Relaxed structures from a DFT study of interstitial N at the metastable form of the coincidence interface of C54 TiSi2(001) with N-terminated TiN(111)

They can include metastable forms and reference structures, such as a clean host or a free molecule. Learned potentials proposed many of the starting structures, and made any amorphous part.

A slab (N76Si80Ti97, net moment 2.9 μB), relaxed in r2SCAN with the first 59 atoms held:
253
Lattice="11.873 4.1324 0 2.3153 12.3972 0 0 0 33.23" pbc="T T F"
Ti 6.681 12.847 12.448
Ti 1.513 0.639 12.522
Ti 5.979 2.877 12.541
Ti 7.616 5.262 12.514
Ti 4.733 5.464 12.549
Ti 12.098 7.407 12.549
Ti 9.21 7.651 12.517
Ti 6.356 7.856 12.505
Ti 3.435 8.077 12.505
Ti 7.928 10.238 12.548
Ti 5.11 10.427 12.481
Ti 3.102 3.053 12.57
Ti 10.534 5.026 12.566
Ti 1.791 5.681 12.616
Ti 10.799 10.035 12.579
Ti 2.23 10.663 12.608
Ti 12.423 12.433 12.615
Ti 9.538 12.677 12.582
Ti 11.206 15.053 12.567
N 4.486 2.087 13.59
N 1.609 2.26 13.645
N 10.602 6.675 13.614
N 7.726 6.929 13.596
N 1.984 7.333 13.628
N 6.113 4.529 13.705
N 6.452 9.472 13.668
N 5.291 12.108 13.702
N 9.004 4.4 13.827
N 9.258 9.31 13.815
N 3.703 9.65 13.781
N 10.833 11.763 13.75
N 7.948 11.984 13.769
N 2.391 12.278 13.806
N 9.711 14.342 13.759
N 12.093 9.033 13.856
N 12.606 14.183 13.867
N 3.217 4.712 14.22
N 4.814 7.095 14.188
Si 4.128 8.533 15.147
Ti 4.155 11.219 15.131
Si 6.618 12.36 15.052
Ti 9.077 11.016 15.167
Si 8.97 5.514 15.3
Ti 6.744 7.011 15.324
Ti 11.276 15.274 15.314
Si 1.839 1.852 15.378
Ti 4.311 2.91 15.352
Si 6.627 4.293 15.409
Si 4.253 5.746 15.351
Ti 11.431 7.12 15.373
Si 9.136 8.355 15.383
Si 6.536 9.832 15.397
Si 11.361 12.067 15.446
Si 13.204 13.62 15.448
Si 9.004 14.188 15.393
Si 11.645 4.557 15.455
Ti 1.834 7.019 15.526
Si 11.561 9.672 15.485
Si 1.997 4.238 15.583
N 4.492 2.131 6.512
N 1.606 2.35 6.52
N 8.991 4.295 6.523
N 6.107 4.516 6.523
N 3.222 4.738 6.53
N 10.604 6.695 6.522
N 7.723 6.906 6.512
N 4.834 7.121 6.518
N 1.954 7.342 6.543
N 12.217 9.093 6.538
N 9.342 9.304 6.518
N 6.456 9.517 6.503
N 3.566 9.732 6.517
N 10.96 11.694 6.539
N 8.079 11.915 6.509
N 5.188 12.133 6.5
N 2.306 12.348 6.519
N 12.568 14.083 6.536
N 9.697 14.304 6.527
Ti 2.987 1.401 7.331
Ti 11.981 5.747 7.349
Ti 9.1 5.964 7.343
Ti 6.218 6.186 7.342
Ti 7.836 8.576 7.332
Ti 4.951 8.792 7.333
Ti 9.45 10.969 7.347
Ti 6.569 11.187 7.318
Ti 3.688 11.401 7.332
Ti 8.185 13.583 7.337
Ti 7.484 3.576 7.351
Ti 4.6 3.794 7.351
Ti 1.721 4.011 7.361
Ti 3.334 6.402 7.363
Ti 10.717 8.356 7.354
Ti 2.071 9.008 7.37
Ti 12.329 10.751 7.383
Ti 11.067 13.358 7.368
Ti 12.682 15.75 7.355
N 1.493 0.676 8.874
N 5.998 2.849 8.875
N 3.106 3.077 8.881
N 10.494 5.024 8.886
N 7.621 5.236 8.879
N 4.72 5.457 8.894
N 1.838 5.677 8.906
N 12.101 7.426 8.886
N 9.222 7.636 8.881
N 6.335 7.842 8.867
N 3.453 8.063 8.886
N 10.834 10.031 8.91
N 7.962 10.245 8.867
N 5.07 10.464 8.857
N 2.19 10.673 8.89
N 12.447 12.419 8.912
N 9.58 12.639 8.892
N 6.693 12.862 8.865
N 11.199 15.027 8.9
Ti 4.495 2.157 10.02
Ti 1.605 2.348 10.042
Ti 9 4.295 10.035
Ti 10.61 6.686 10.037
Ti 7.711 6.893 10.024
Ti 4.83 7.115 10.023
Ti 9.339 9.3 10.03
Ti 6.451 9.513 10.017
Ti 3.571 9.724 10.036
Ti 8.079 11.912 10.008
Ti 5.183 12.124 9.986
Ti 9.697 14.315 10.037
Ti 6.108 4.52 10.07
Ti 3.228 4.74 10.069
Ti 1.955 7.325 10.096
Ti 12.222 9.089 10.064
Ti 10.96 11.697 10.091
Ti 2.312 12.333 10.06
Ti 12.584 14.076 10.069
N 6.578 11.177 11.228
N 2.993 1.411 11.26
N 7.504 3.576 11.299
N 4.599 3.806 11.309
N 1.728 4.014 11.32
N 12.001 5.738 11.29
N 9.12 5.966 11.294
N 6.206 6.178 11.291
N 3.331 6.391 11.328
N 10.718 8.375 11.298
N 7.827 8.576 11.267
N 4.96 8.772 11.255
N 2.069 9.005 11.328
N 9.433 10.984 11.323
N 3.706 11.385 11.295
N 11.063 13.374 11.332
N 8.192 13.595 11.263
N 12.706 15.745 11.328
N 12.322 10.753 11.353
Ti 3.026 9.07 17.383
Ti 7.819 9.076 17.438
Si 7.788 11.8 17.419
Ti 10.167 13.194 17.433
Ti 5.479 13.251 17.379
Si 7.791 3.542 17.534
Ti 5.463 4.996 17.477
Ti 10.217 4.962 17.464
Si 5.431 7.722 17.494
Si 10.208 10.424 17.541
Si 5.456 10.583 17.48
Si 3.012 11.8 17.473
Si 12.571 14.682 17.517
Si 5.498 2.241 17.568
Si 0.786 2.269 17.628
Si 3.121 3.59 17.593
Si 3.153 6.338 17.552
Si 7.916 6.383 17.551
Si 10.184 7.665 17.593
Ti 12.632 9.087 17.653
Si 12.509 11.752 17.696
Si 3.109 2.193 19.64
Si 5.445 3.577 19.636
Si 10.159 3.591 19.638
Si 5.512 6.382 19.629
Si 3.048 7.729 19.616
Si 7.817 7.707 19.645
Ti 5.452 9.123 19.608
Si 3.117 10.482 19.588
Si 7.869 10.489 19.604
Si 5.383 11.859 19.607
Ti 7.809 13.198 19.627
Si 10.225 14.589 19.626
Ti 0.718 0.798 19.676
Si 0.691 3.547 19.75
Ti 3.094 4.982 19.686
Ti 7.836 4.954 19.661
Si 10.252 6.334 19.677
Ti 10.225 9.081 19.712
Si 10.164 11.806 19.651
Ti 12.568 13.251 19.663
Si 12.625 10.485 19.771
Si 4.264 1.505 21.735
Ti 6.672 2.885 21.745
Ti 4.272 7.051 21.741
Si 4.224 9.828 21.744
Ti 6.627 11.162 21.745
Ti 13.75 15.288 21.706
Ti 1.935 2.908 21.844
Si 4.337 4.282 21.752
Si 9.051 4.266 21.761
Si 6.619 5.629 21.803
Ti 9.031 7.048 21.804
Si 1.941 8.418 21.788
Si 6.685 8.442 21.764
Si 8.97 9.777 21.817
Si 4.279 12.566 21.841
Si 9.049 12.555 21.798
Si 11.329 13.839 21.809
Si 1.895 5.623 21.861
Si 11.402 5.639 21.852
Si 11.401 8.414 21.902
Ti 11.37 11.137 21.86
Si 4.212 5.636 23.822
Si 4.515 8.527 23.829
Si 13.644 13.952 23.798
Si 1.992 1.579 23.948
Ti 4.322 2.889 23.892
Si 11.35 4.16 23.863
Si 8.983 5.642 23.881
Si 8.801 8.465 23.921
Si 6.702 12.608 23.899
Si 8.84 13.97 23.929
Ti 11.366 15.249 23.912
Si 6.672 4.241 23.951
Ti 6.575 7.021 23.964
Ti 2.025 7.08 23.993
Si 11.696 9.682 24.016
Si 6.65 9.755 23.956
Ti 4.311 11.151 24.004
Ti 9.005 11.156 24.001
Si 11.573 12.409 24.012
Si 1.995 4.307 24.104
Ti 11.351 6.981 24.057
Si 3.099 9.194 25.688
Si 10.087 9.402 25.718
Si 9.984 12.933 25.694
Si 0.651 0.798 25.752
Si 4.354 7.174 25.794
Si 6.99 11.256 25.814
Ti 10.019 4.683 25.971
Ti 5.232 4.878 25.991
Si 7.64 5.703 25.988
Si 9.564 7.171 26.03
Ti 12.426 13.826 25.976
Ti 5.448 13.181 26.077
Ti 7.497 3.106 26.16
Si 3.024 3.365 26.176
Si 5.12 2.261 26.409

A slab (N77Si80Ti97), relaxed in r2SCAN with the first 59 atoms held:
254
Lattice="11.873 4.1324 0 2.3153 12.3972 0 0 0 33.23" pbc="T T F"
Ti 6.681 12.847 12.448
Ti 1.513 0.639 12.522
Ti 5.979 2.877 12.541
Ti 7.616 5.262 12.514
Ti 4.733 5.464 12.549
Ti 12.098 7.407 12.549
Ti 9.21 7.651 12.517
Ti 6.356 7.856 12.505
Ti 3.435 8.077 12.505
Ti 7.928 10.238 12.548
Ti 5.11 10.427 12.481
Ti 3.102 3.053 12.57
Ti 10.534 5.026 12.566
Ti 1.791 5.681 12.616
Ti 10.799 10.035 12.579
Ti 2.23 10.663 12.608
Ti 12.423 12.433 12.615
Ti 9.538 12.677 12.582
Ti 11.206 15.053 12.567
N 4.486 2.087 13.59
N 1.609 2.26 13.645
N 10.602 6.675 13.614
N 7.726 6.929 13.596
N 1.984 7.333 13.628
N 6.113 4.529 13.705
N 6.452 9.472 13.668
N 5.291 12.108 13.702
N 9.004 4.4 13.827
N 9.258 9.31 13.815
N 3.703 9.65 13.781
N 10.833 11.763 13.75
N 7.948 11.984 13.769
N 2.391 12.278 13.806
N 9.711 14.342 13.759
N 12.093 9.033 13.856
N 12.606 14.183 13.867
N 3.217 4.712 14.22
N 4.814 7.095 14.188
Si 4.128 8.533 15.147
Ti 4.155 11.219 15.131
Si 6.618 12.36 15.052
Ti 9.077 11.016 15.167
Si 8.97 5.514 15.3
Ti 6.744 7.011 15.324
Ti 11.276 15.274 15.314
Si 1.839 1.852 15.378
Ti 4.311 2.91 15.352
Si 6.627 4.293 15.409
Si 4.253 5.746 15.351
Ti 11.431 7.12 15.373
Si 9.136 8.355 15.383
Si 6.536 9.832 15.397
Si 11.361 12.067 15.446
Si 13.204 13.62 15.448
Si 9.004 14.188 15.393
Si 11.645 4.557 15.455
Ti 1.834 7.019 15.526
Si 11.561 9.672 15.485
Si 1.997 4.238 15.583
N 4.492 2.131 6.512
N 1.606 2.35 6.52
N 8.991 4.295 6.523
N 6.107 4.516 6.523
N 3.222 4.738 6.53
N 10.604 6.695 6.522
N 7.722 6.906 6.512
N 4.834 7.121 6.518
N 1.954 7.342 6.543
N 12.217 9.093 6.538
N 9.342 9.304 6.518
N 6.456 9.517 6.503
N 3.566 9.732 6.517
N 10.96 11.694 6.539
N 8.079 11.915 6.509
N 5.188 12.133 6.5
N 2.306 12.348 6.519
N 12.568 14.083 6.536
N 9.697 14.304 6.526
Ti 2.987 1.401 7.331
Ti 11.981 5.747 7.349
Ti 9.1 5.964 7.343
Ti 6.218 6.186 7.342
Ti 7.836 8.576 7.332
Ti 4.951 8.792 7.333
Ti 9.45 10.969 7.347
Ti 6.569 11.188 7.318
Ti 3.688 11.401 7.332
Ti 8.185 13.583 7.337
Ti 7.484 3.576 7.351
Ti 4.6 3.795 7.351
Ti 1.721 4.011 7.361
Ti 3.334 6.402 7.363
Ti 10.717 8.356 7.354
Ti 2.071 9.008 7.37
Ti 12.329 10.752 7.383
Ti 11.067 13.358 7.368
Ti 12.682 15.75 7.355
N 1.493 0.676 8.874
N 5.998 2.849 8.876
N 3.106 3.077 8.881
N 10.495 5.024 8.887
N 7.62 5.236 8.88
N 4.72 5.457 8.894
N 1.838 5.677 8.906
N 12.101 7.426 8.886
N 9.222 7.636 8.881
N 6.335 7.842 8.867
N 3.453 8.063 8.886
N 10.834 10.031 8.911
N 7.962 10.245 8.868
N 5.07 10.464 8.858
N 2.19 10.673 8.89
N 12.447 12.419 8.912
N 9.58 12.639 8.891
N 6.693 12.863 8.865
N 11.199 15.027 8.9
Ti 4.495 2.157 10.019
Ti 1.605 2.348 10.042
Ti 9 4.295 10.035
Ti 10.61 6.686 10.037
Ti 7.711 6.893 10.024
Ti 4.83 7.116 10.024
Ti 9.339 9.3 10.03
Ti 6.451 9.513 10.017
Ti 3.571 9.724 10.036
Ti 8.079 11.912 10.008
Ti 5.183 12.124 9.986
Ti 9.697 14.315 10.037
Ti 6.108 4.52 10.07
Ti 3.227 4.74 10.069
Ti 1.956 7.326 10.096
Ti 12.222 9.089 10.064
Ti 10.96 11.698 10.091
Ti 2.311 12.333 10.059
Ti 12.584 14.076 10.069
N 6.578 11.177 11.229
N 2.993 1.411 11.26
N 7.504 3.576 11.299
N 4.599 3.806 11.309
N 1.727 4.014 11.32
N 12.001 5.738 11.29
N 9.12 5.966 11.294
N 6.206 6.178 11.291
N 3.331 6.391 11.328
N 10.719 8.375 11.299
N 7.827 8.576 11.268
N 4.96 8.772 11.256
N 2.069 9.005 11.328
N 9.433 10.984 11.323
N 3.706 11.385 11.295
N 11.064 13.375 11.332
N 8.192 13.595 11.264
N 12.706 15.745 11.328
N 12.322 10.753 11.353
Ti 3.026 9.067 17.39
Ti 7.817 9.075 17.435
Si 7.786 11.809 17.413
Ti 10.167 13.197 17.433
Ti 5.475 13.25 17.372
Si 7.787 3.54 17.541
Ti 5.462 4.991 17.481
Ti 10.215 4.957 17.469
Si 5.431 7.714 17.493
Si 10.209 10.433 17.537
Si 5.449 10.573 17.47
Si 3.005 11.786 17.47
Si 12.571 14.676 17.527
Si 5.502 2.241 17.573
Si 0.784 2.272 17.616
Si 3.12 3.59 17.592
Si 3.15 6.335 17.558
Si 7.912 6.377 17.552
Si 10.185 7.667 17.587
Ti 12.629 9.091 17.645
Si 12.51 11.769 17.693
Si 3.125 2.184 19.634
Si 5.517 6.375 19.634
Si 3.043 7.729 19.623
Si 7.818 7.706 19.639
Ti 5.451 9.117 19.597
Si 3.104 10.474 19.605
Si 7.871 10.494 19.585
Si 10.146 11.817 19.64
Si 5.396 11.851 19.581
Ti 7.809 13.204 19.634
Si 10.221 14.593 19.639
Ti 0.718 0.801 19.653
Si 0.692 3.55 19.73
Si 5.449 3.567 19.655
Si 10.164 3.586 19.657
Ti 7.84 4.949 19.666
Ti 3.104 4.973 19.697
Si 10.245 6.337 19.67
Ti 10.214 9.087 19.705
Si 12.608 10.487 19.749
Ti 12.559 13.249 19.685
Si 6.674 8.434 21.749
Si 4.232 9.784 21.726
Ti 6.632 11.157 21.717
Si 4.31 12.55 21.747
Si 4.271 1.521 21.782
Ti 1.926 2.877 21.799
Ti 6.679 2.889 21.775
Si 4.313 4.241 21.814
Si 9.07 4.279 21.782
Si 6.619 5.609 21.793
Si 11.39 5.641 21.819
Si 1.887 5.65 21.822
Ti 4.256 7.019 21.754
Ti 9.038 7.056 21.799
Si 1.907 8.396 21.819
Si 8.97 9.771 21.816
Ti 11.36 11.159 21.833
Si 9.047 12.58 21.8
Si 11.322 13.877 21.848
Ti 13.754 15.309 21.754
Si 11.401 8.434 21.875
Si 4.342 5.635 23.842
Si 4.405 8.427 23.805
Si 6.682 12.528 23.809
Si 13.676 13.959 23.843
Si 1.812 4.308 23.882
Si 11.538 4.349 23.921
Si 9.073 5.686 23.87
Ti 6.604 7.029 23.894
Ti 4.28 11.163 23.891
Si 1.931 1.384 23.964
Ti 4.25 2.923 24.037
Si 6.687 4.274 23.973
Ti 1.975 7.033 24.011
Ti 11.441 7.017 24.014
Si 8.817 8.465 23.991
Si 6.628 9.76 23.954
Si 11.604 9.756 23.979
Ti 8.981 11.152 23.961
Si 11.551 12.425 23.993
Si 8.804 13.921 23.997
Ti 11.429 15.312 23.982
Si 3.232 9.322 25.704
Si 10.072 9.559 25.749
Si 9.948 12.745 25.728
Si 2.992 5.048 25.842
Si 1.91 2.839 25.916
Ti 10.101 4.721 25.924
Ti 5.495 5.305 26.031
Si 7.87 5.924 25.97
Si 5.598 10.449 26.038
Ti 5.784 13.189 25.977
Ti 12.427 13.664 25.995
Ti 7.301 2.983 26.117
Si 9.882 7.284 26.1
Si 5.256 7.908 26.084
N 11.613 15.38 26.148
Si 4.525 3.042 26.639
